Relaxed structures from a DFT study of the etch step (*O)3Hf(OH) + HF(g) + H2O(g) → (*O)3HfF + H2O(g) + H2O(g) (HF replacing OH, with H2O as the proton's relay; Hf in place of the reacting Si atom) on α-cristobalite SiO2(101) with 4.9 single silanols per nm²

They can include metastable forms, forms that only their symmetry keeps from distorting, and reference structures, such as a clean host or a free molecule. Many lattices were held, and may come from another functional. Learned potentials proposed many of the starting structures, and made any amorphous part.

A slab (1 F, 15 H, 1 Hf, 63 O and 31 Si atoms), relaxed in r2SCAN+rVV10 with the first 40 atoms held:
111
Lattice="12.8567 0 0 -2.0524 12.6918 0 0 0 25" pbc="T T F"
H 7.08 2.814 6
H 3.353 5.987 6
H -0.375 9.16 6
H 8.755 12.333 6
H 1.73 0.184 6.474
H 10.859 3.357 6.474
H 7.132 6.53 6.474
H 3.405 9.703 6.474
O 5.86 1.102 7.332
O 2.133 4.275 7.332
O 11.262 7.448 7.332
O 7.535 10.621 7.332
Si 6.589 2.542 7.355
Si 2.862 5.715 7.355
Si -0.866 8.888 7.355
Si 8.264 12.061 7.355
Si 2.254 0.295 7.843
O 9.267 0.518 7.774
Si 11.383 3.467 7.843
O 5.539 3.691 7.774
Si 7.656 6.64 7.843
O 1.812 6.864 7.774
Si 3.929 9.813 7.843
O 10.941 10.037 7.774
O 0 2.816 7.898
O 9.129 5.989 7.898
O 5.402 9.162 7.898
O 1.675 12.335 7.898
Si 5.232 0.017 8.345
O 2.383 1.84 8.29
Si 1.505 3.19 8.345
O 11.512 5.013 8.29
Si 10.634 6.363 8.345
O 7.785 8.186 8.29
Si 6.907 9.536 8.345
O 4.058 11.358 8.29
O 7.806 2.577 8.414
O 4.078 5.75 8.414
O 0.351 8.923 8.414
O 9.481 12.096 8.414
Si 10.776 11.238 8.849
Si 9.108 1.719 8.854
O 10.409 2.676 8.864
Si 5.38 4.892 8.852
O 6.682 5.846 8.864
Si 1.65 8.065 8.852
O 2.954 9.02 8.867
O -0.774 12.19 8.866
O 5.227 0.623 9.849
O 1.55 3.864 9.809
O 10.68 7.025 9.813
O 6.905 10.151 9.839
O 5.205 4.299 10.348
O 1.448 7.484 10.345
O 10.529 10.675 10.341
O 8.939 1.148 10.358
Si 4.444 0.405 11.245
O 0.193 2.146 11.218
O 9.16 5.414 11.202
O 5.631 8.308 11.224
O 1.63 11.666 11.211
Si 0.897 3.602 11.253
Si 10 6.797 11.251
Si 6.258 9.801 11.276
O 3.382 1.617 11.473
O -0.162 4.77 11.595
O 9.015 8.025 11.587
O 5.132 10.869 11.701
Si 9.518 1.427 11.852
Si 5.714 4.433 11.88
Si 1.948 7.679 11.875
Si 11.058 10.842 11.86
O 10.975 0.761 12.04
O -0.366 10.121 12.009
O 9.678 3.013 12.127
O 7.205 3.847 12.086
O 3.423 7.057 12.063
O -1.57 12.401 12.25
Si 12.516 1.1 12.339
Si 8.737 4.312 12.316
O 2.044 9.244 12.267
Si 1.15 10.583 12.331
O 2.057 3.659 12.389
O 5.764 5.963 12.367
O 11.156 6.769 12.383
Si 4.973 7.371 12.383
O 7.416 9.94 12.41
O 5.465 0.482 12.496
Si 3.333 2.707 12.672
Si -0.382 5.903 12.737
O 4.69 3.569 12.799
O 0.905 6.878 12.825
Si 8.756 9.106 12.767
O 8.517 0.748 12.911
O 9.998 10.139 12.858
Hf 4.986 12.211 13.086
O -0.145 1.775 13.811
O 8.94 4.955 13.801
O 5.091 8.091 13.827
O 1.346 11.21 13.815
H 1.061 12.118 13.964
O 3.027 1.921 14.082
H 9.845 4.917 14.145
H 0.74 1.702 14.193
O -0.745 5.187 14.156
H 5.968 8.207 14.212
O 8.444 8.359 14.175
H -0.332 4.336 14.34
H 8.799 7.473 14.309
H 3.667 2.031 14.79
F 4.852 11.595 14.882

A slab (1 F, 15 H, 1 Hf, 63 O and 31 Si atoms), relaxed in r2SCAN+rVV10 with the first 40 atoms held:
111
Lattice="12.8567 0 0 -2.0524 12.6918 0 0 0 25" pbc="T T F"
H 7.08 2.814 6
H 3.353 5.987 6
H -0.375 9.16 6
H 8.755 12.333 6
H 1.73 0.184 6.474
H 10.859 3.357 6.474
H 7.132 6.53 6.474
H 3.405 9.703 6.474
O 5.86 1.102 7.332
O 2.133 4.275 7.332
O 11.262 7.448 7.332
O 7.535 10.621 7.332
Si 6.589 2.542 7.355
Si 2.862 5.715 7.355
Si -0.866 8.888 7.355
Si 8.264 12.061 7.355
Si 2.254 0.295 7.843
O 9.267 0.518 7.774
Si 11.383 3.467 7.843
O 5.539 3.691 7.774
Si 7.656 6.64 7.843
O 1.812 6.864 7.774
Si 3.929 9.813 7.843
O 10.941 10.037 7.774
O 0 2.816 7.898
O 9.129 5.989 7.898
O 5.402 9.162 7.898
O 1.675 12.335 7.898
Si 5.232 0.017 8.345
O 2.383 1.84 8.29
Si 1.505 3.19 8.345
O 11.512 5.013 8.29
Si 10.634 6.363 8.345
O 7.785 8.186 8.29
Si 6.907 9.536 8.345
O 4.058 11.358 8.29
O 7.806 2.577 8.414
O 4.078 5.75 8.414
O 0.351 8.923 8.414
O 9.481 12.096 8.414
Si 1.649 8.065 8.849
Si 10.778 11.238 8.85
Si 9.108 1.719 8.856
O 10.409 2.676 8.863
Si 5.379 4.892 8.853
O 6.681 5.848 8.863
O 2.954 9.02 8.869
O -0.773 12.19 8.866
O 5.23 0.618 9.848
O 1.549 3.875 9.804
O 10.676 7.024 9.814
O 6.899 10.153 9.839
O 5.203 4.301 10.348
O 1.435 7.484 10.341
O 10.553 10.666 10.343
O 8.943 1.156 10.365
Si 4.427 0.447 11.237
O 0.176 2.181 11.216
Si 0.886 3.634 11.247
O 9.12 5.446 11.207
Si 9.981 6.816 11.248
O 5.592 8.336 11.231
O 1.607 11.707 11.242
Si 6.239 9.821 11.275
O 3.384 1.672 11.427
O -0.174 4.809 11.567
O 9.011 8.06 11.571
O 5.123 10.908 11.689
Si 9.51 1.458 11.862
Si 5.688 4.442 11.889
Si 1.927 7.682 11.87
Si 11.047 10.87 11.87
O 10.966 0.802 12.075
O 9.659 3.048 12.119
O 7.182 3.863 12.106
O 3.398 7.062 12.07
O -0.377 10.154 12.084
O -1.59 12.432 12.223
Si 12.514 1.137 12.347
Si 8.71 4.339 12.322
O 2.03 9.253 12.254
Si 1.151 10.604 12.337
O 2.039 3.71 12.388
O 5.745 5.98 12.357
O 11.13 6.782 12.39
Si 4.948 7.383 12.384
O 7.393 9.95 12.414
O 5.445 0.532 12.49
Si 3.295 2.726 12.665
Si -0.403 5.916 12.73
O 4.654 3.588 12.798
O 0.873 6.909 12.829
Si 8.743 9.127 12.761
O 8.503 0.783 12.921
O 9.974 10.174 12.859
Hf 4.963 12.255 13.069
O -0.113 1.805 13.815
O 8.928 4.982 13.805
O 5.059 8.1 13.831
O 1.392 11.328 13.784
O 2.909 1.938 14.042
H 0.805 1.775 14.132
H 9.834 4.933 14.144
O -0.752 5.179 14.14
H 3.357 1.099 14.208
H 5.936 8.211 14.218
O 8.445 8.368 14.166
H -0.353 4.316 14.304
H 8.788 7.475 14.285
H 1.46 10.762 14.558
F 4.744 11.583 14.84
